Relaxed structures: AlAs0.1875P0.625Sb0.1875/GaP on GaP(110)

Each layer is strained to the substrate's lattice, and an alloy is one quasirandom cell.

Bulk AlAs0.1875P0.625Sb0.1875, strained in its (110) plane (16 Al, 3 As, 10 P and 3 Sb atoms), relaxed in r2SCAN+rVV10:
32
Lattice="7.6863 0 0 0 10.87 0 0 0 8.1546" pbc="T T T"
Al 3.995 0.042 0.851
Al 3.883 5.392 0.861
Al 7.65 5.49 0.949
Al 7.566 0.147 0.959
As 1.889 4.043 0.959
P 5.8 4.055 0.954
Sb 1.902 9.468 0.978
P 5.817 9.48 0.951
Sb 3.863 1.337 3.08
As 7.65 1.356 3.093
Al 1.825 2.864 3.105
Al 5.845 2.931 3.069
Sb 3.868 6.729 3.078
As 7.638 6.731 3.087
Al 5.849 8.341 3.06
Al 1.815 8.22 3.234
Al 7.663 0.022 5.174
P 5.799 4.039 5.153
P 1.887 4.053 5.162
Al 3.866 5.321 5.239
Al 7.659 5.423 5.165
P 1.883 9.506 5.19
P 5.799 9.479 5.154
Al 3.86 10.784 5.245
Al 1.906 8.013 7.007
P 3.874 1.379 7.09
P 7.657 1.361 7.108
Al 1.9 2.671 7.093
Al 5.789 2.74 7.111
P 7.654 6.736 7.104
P 3.882 6.751 7.096
Al 5.793 8.145 7.117

A superlattice of the two layers (32 Al, 6 As, 32 Ga, 52 P and 6 Sb atoms), relaxed in r2SCAN:
128
Lattice="7.6863 0 0 0 10.87 0 0 0 31.6817" pbc="T T T"
Al 3.999 0.046 0.882
Al 3.884 5.4 0.891
Al 7.562 0.17 1.002
As 1.888 4.069 1.028
P 5.803 4.077 1.01
Al 7.65 5.514 0.993
Sb 1.898 9.49 1.023
P 5.821 9.498 1.018
Sb 3.863 1.345 3.114
As 7.649 1.369 3.143
Al 5.843 2.943 3.119
Sb 3.869 6.74 3.112
As 7.637 6.744 3.136
Al 5.848 8.354 3.116
Al 1.826 2.873 3.16
Al 1.814 8.229 3.279
Al 7.664 0.031 5.217
P 1.889 4.068 5.209
P 5.796 4.053 5.203
Al 7.66 5.434 5.21
P 1.885 9.517 5.235
P 5.798 9.494 5.202
Al 3.866 5.338 5.28
Al 3.859 10.797 5.285
P 3.872 1.388 7.133
P 7.659 1.372 7.149
Al 1.9 2.682 7.133
P 3.88 6.767 7.138
P 7.654 6.751 7.146
Al 1.904 8.032 7.06
Al 5.788 2.748 7.157
Al 5.792 8.156 7.159
Al 3.991 0.054 9.051
As 1.89 4.058 9.147
P 5.798 4.069 9.148
Al 3.882 5.405 9.055
Al 7.65 5.5 9.141
P 5.815 9.495 9.137
Al 7.567 0.157 9.152
Sb 1.901 9.474 9.199
Al 5.848 8.352 11.236
Sb 3.867 1.355 11.281
As 7.642 1.38 11.276
Al 1.825 2.876 11.287
Al 5.842 2.961 11.269
Sb 3.875 6.731 11.283
As 7.632 6.737 11.277
Al 1.815 8.212 11.453
Al 7.671 0.04 13.346
P 1.882 4.066 13.335
P 5.803 9.492 13.317
P 5.8 4.054 13.366
Al 7.669 5.452 13.367
P 1.879 9.515 13.397
Al 3.854 10.785 13.436
Al 3.854 5.338 13.457
P 0.001 1.339 15.303
P 3.839 1.34 15.307
Al 1.91 2.697 15.264
Al 5.773 2.682 15.282
P 0.001 6.781 15.304
P 3.84 6.785 15.309
Al 1.91 8.138 15.308
Al 5.775 8.131 15.259
P 1.926 4.057 17.201
P 5.759 4.058 17.205
Ga -0.001 5.409 17.225
Ga 3.842 5.427 17.238
P 1.926 9.495 17.231
P 5.76 9.492 17.197
Ga 0 10.843 17.229
Ga 3.841 10.86 17.24
P -0.001 1.345 19.141
Ga 1.921 2.706 19.136
Ga 5.765 2.706 19.137
P 0 6.777 19.141
Ga 5.765 8.139 19.133
P 3.844 1.348 19.155
P 3.843 6.781 19.156
Ga 1.921 8.138 19.15
P 1.921 4.062 21.064
P 5.766 4.061 21.064
Ga -0.001 5.422 21.067
Ga 3.844 5.42 21.072
P 1.921 9.499 21.068
P 5.766 9.496 21.063
Ga 0 10.86 21.068
Ga 3.844 10.857 21.072
P 0 1.347 22.993
P 3.845 1.348 22.992
Ga 1.922 2.707 22.993
Ga 5.766 2.708 22.991
P 0 6.779 22.992
P 3.845 6.78 22.992
Ga 1.921 8.137 22.985
Ga 5.766 8.141 22.993
P 1.922 4.064 24.921
P 5.767 4.062 24.919
Ga 0.001 5.425 24.919
Ga 3.845 5.423 24.914
P 1.922 9.502 24.899
P 5.767 9.498 24.923
Ga 0.001 10.859 24.917
Ga 3.844 10.857 24.91
P 0.006 1.338 26.849
P 3.84 1.341 26.832
Ga 5.767 2.689 26.836
P 0.006 6.787 26.842
P 3.84 6.789 26.829
Ga 1.923 8.155 26.824
Ga 1.923 2.708 26.851
Ga 5.766 8.141 26.853
P 5.763 4.068 28.741
Ga 3.857 5.422 28.739
P 1.927 4.066 28.781
Ga 7.678 5.407 28.751
P 1.927 9.501 28.753
P 5.762 9.502 28.786
Ga 3.85 10.868 28.763
Ga 7.682 10.852 28.781
Ga 1.913 8.039 30.592
P 3.877 1.394 30.662
P 7.654 1.382 30.682
Ga 1.908 2.688 30.702
Ga 5.779 2.771 30.696
P 3.878 6.764 30.662
P 7.658 6.754 30.674
Ga 5.782 8.16 30.724
